Relaxed surfaces of FeMnAs (P4/nmm)

Miller indices refer to the conventional cell with roughly a = 3.7 Å, c = 6.0 Å. A slab's termination, or an adsorbate's site, needn't be the most stable one. Unless it was free, the lattice is the bulk crystal's, which may come from another functional.

A (001) slab with H added as an adsorbate (8 As, 8 Fe, 1 H and 8 Mn atoms, net moment 19.1 μB), relaxed in RPBE with the first 16 atoms held:
25
Lattice="3.6941 3.6941 0 -3.6941 3.6941 0 0 0 25.0446" pbc="T T F"
As 0 1.847 6.637
Mn -1.847 3.694 6.599
Mn 1.847 3.694 6.599
As 0 5.541 6.637
Fe 0 0 8.541
Fe -1.847 1.847 8.541
Fe 1.847 1.847 8.541
Fe 0 3.694 8.541
As -1.847 3.694 10.232
As 1.847 3.694 10.232
Mn 0 1.847 10.743
Mn 0 5.541 10.743
Mn -1.847 3.694 12.708
Mn 1.847 3.694 12.708
As 0 1.847 13.224
As 0 5.541 13.224
Fe 0 0.002 14.93
Fe -1.845 1.847 14.93
Fe 1.845 1.847 14.93
Fe 0 3.692 14.93
As -1.847 3.694 16.764
As 1.847 3.694 16.764
Mn 0 5.541 16.871
Mn 0 1.847 17.071
H 0 1.847 18.678

A (001) slab with CO added as an adsorbate (8 As, 1 C, 8 Fe, 8 Mn and 1 O atoms, net moment 18.2 μB), relaxed in RPBE with the first 16 atoms held:
26
Lattice="3.6941 3.6941 0 -3.6941 3.6941 0 0 0 25.0446" pbc="T T F"
As 0 1.847 6.637
Mn -1.847 3.694 6.599
Mn 1.847 3.694 6.599
As 0 5.541 6.637
Fe 0 0 8.541
Fe -1.847 1.847 8.541
Fe 1.847 1.847 8.541
Fe 0 3.694 8.541
As -1.847 3.694 10.232
As 1.847 3.694 10.232
Mn 0 1.847 10.743
Mn 0 5.541 10.743
Mn -1.847 3.694 12.708
Mn 1.847 3.694 12.708
As 0 1.847 13.224
As 0 5.541 13.224
Fe 0 0.008 14.933
Fe -1.839 1.847 14.933
Fe 1.839 1.847 14.933
Fe 0 3.686 14.933
As -1.847 3.694 16.766
As 1.847 3.694 16.766
Mn 0 5.541 16.907
Mn 0 1.847 16.976
C -0.003 1.844 18.845
O -0.004 1.843 20.007

A (001) slab (8 As, 8 Fe and 8 Mn atoms, net moment 20 μB), relaxed in RPBE with the first 16 atoms held:
24
Lattice="3.6941 3.6941 0 -3.6941 3.6941 0 0 0 25.0446" pbc="T T F"
As 0 1.847 6.637
Mn -1.847 3.694 6.599
Mn 1.847 3.694 6.599
As 0 5.541 6.637
Fe 0 0 8.541
Fe -1.847 1.847 8.541
Fe 1.847 1.847 8.541
Fe 0 3.694 8.541
As -1.847 3.694 10.232
As 1.847 3.694 10.232
Mn 0 1.847 10.743
Mn 0 5.541 10.743
Mn -1.847 3.694 12.708
Mn 1.847 3.694 12.708
As 0 1.847 13.224
As 0 5.541 13.224
Fe 0 0 14.941
Fe -1.847 1.847 14.941
Fe 1.847 1.847 14.941
Fe 0 3.694 14.941
As -1.847 3.694 16.809
As 1.847 3.694 16.809
Mn 0 1.847 16.935
Mn 0 5.541 16.933
